Relaxed point defects in V6C5 (P3112)

Each is one defect in a periodic cell, named by the atoms that it adds and removes. Nearby atoms may have rearranged, and its site needn't be the most stable one. Unless it was free, the lattice is the bulk crystal's, which may come from another functional.

Mn in place of one V atom (C45MnV53, net moment 1.2 μB), relaxed in PBEsol:
99
Lattice="-7.5683 -4.3695 0 7.5683 -4.3695 0 0 0 14.2077" pbc="T T T"
C -0.836 -6.311 0.008
C 4.207 -6.309 0.002
C -3.337 -4.839 0.003
C 1.708 -4.841 0.001
C -5.903 -3.412 0.001
C -0.859 -3.409 0.003
C 4.188 -3.409 0.002
C 1.686 -1.944 0.007
C -0.813 -0.472 0.001
V -1.618 -4.957 1.098
V 3.427 -4.957 1.094
V 0.901 -0.583 1.091
V -4.134 -6.193 1.17
V 0.91 -6.192 1.165
V -4.332 -3.4 1.16
V 0.713 -3.4 1.157
V 5.757 -3.395 1.16
V -1.612 -1.829 1.168
C -2.499 -6.303 2.379
C 2.518 -6.298 2.369
C -0.009 -4.872 2.378
C -5.042 -4.847 2.369
C 5.05 -4.843 2.37
C 0 -1.934 2.369
Mn -0.937 -6.157 3.602
V 4.132 -6.195 3.571
V -3.42 -4.955 3.648
V 1.606 -4.964 3.645
V -5.759 -3.403 3.579
V -0.719 -3.406 3.579
V 4.347 -3.393 3.58
V 1.613 -1.828 3.567
V -0.903 -0.591 3.643
C -1.651 -7.774 4.72
C -4.2 -6.31 4.733
C 0.826 -6.317 4.72
C -1.715 -4.834 4.748
C 3.335 -4.84 4.733
C -4.187 -3.409 4.736
C 0.855 -3.414 4.734
C -1.686 -1.939 4.734
C 0.814 -0.47 4.73
V 0.056 -7.659 5.817
V -2.469 -3.289 5.825
V 2.582 -3.292 5.822
V -2.45 -6.425 5.878
V 2.589 -6.421 5.897
V -5.183 -4.852 5.899
V -0.142 -4.855 5.891
V 4.907 -4.859 5.905
V 0.066 -2.054 5.889
C 1.668 -7.775 7.101
C -0.849 -6.318 7.098
C 4.194 -6.315 7.1
C -0.854 -3.406 7.102
C 4.192 -3.404 7.099
C 1.673 -1.947 7.1
V -1.745 -7.656 8.311
V 0.776 -6.429 8.304
V -4.267 -3.287 8.313
V 0.777 -3.287 8.311
V -1.746 -2.057 8.304
V 3.299 -2.059 8.302
V -6.609 -4.857 8.377
V -1.56 -4.858 8.379
V 3.482 -4.858 8.382
C 0 -7.797 9.47
C -2.523 -6.291 9.469
C 2.523 -6.291 9.472
C -5.046 -4.857 9.47
C 0 -4.858 9.47
C 5.045 -4.858 9.471
C -2.522 -3.427 9.47
C 2.524 -3.427 9.471
C 0.001 -1.921 9.47
V 1.745 -7.656 10.629
V -0.776 -6.429 10.638
V -3.484 -4.859 10.561
V 1.562 -4.857 10.561
V 6.607 -4.858 10.562
V -0.776 -3.286 10.628
V 4.268 -3.286 10.628
V -3.297 -2.06 10.64
V 1.748 -2.06 10.638
C 0.85 -6.317 11.841
C -4.191 -3.407 11.841
C 0.855 -3.407 11.84
C 5.9 -3.406 11.84
C -1.671 -1.948 11.841
C 3.375 -1.948 11.84
V -4.91 -4.855 13.042
V 0.133 -4.853 13.042
V 5.182 -4.851 13.046
V -0.057 -7.662 13.12
V -2.586 -6.421 13.052
V 2.456 -6.422 13.055
V -2.58 -3.293 13.118
V 2.467 -3.295 13.119
V -0.064 -2.054 13.052
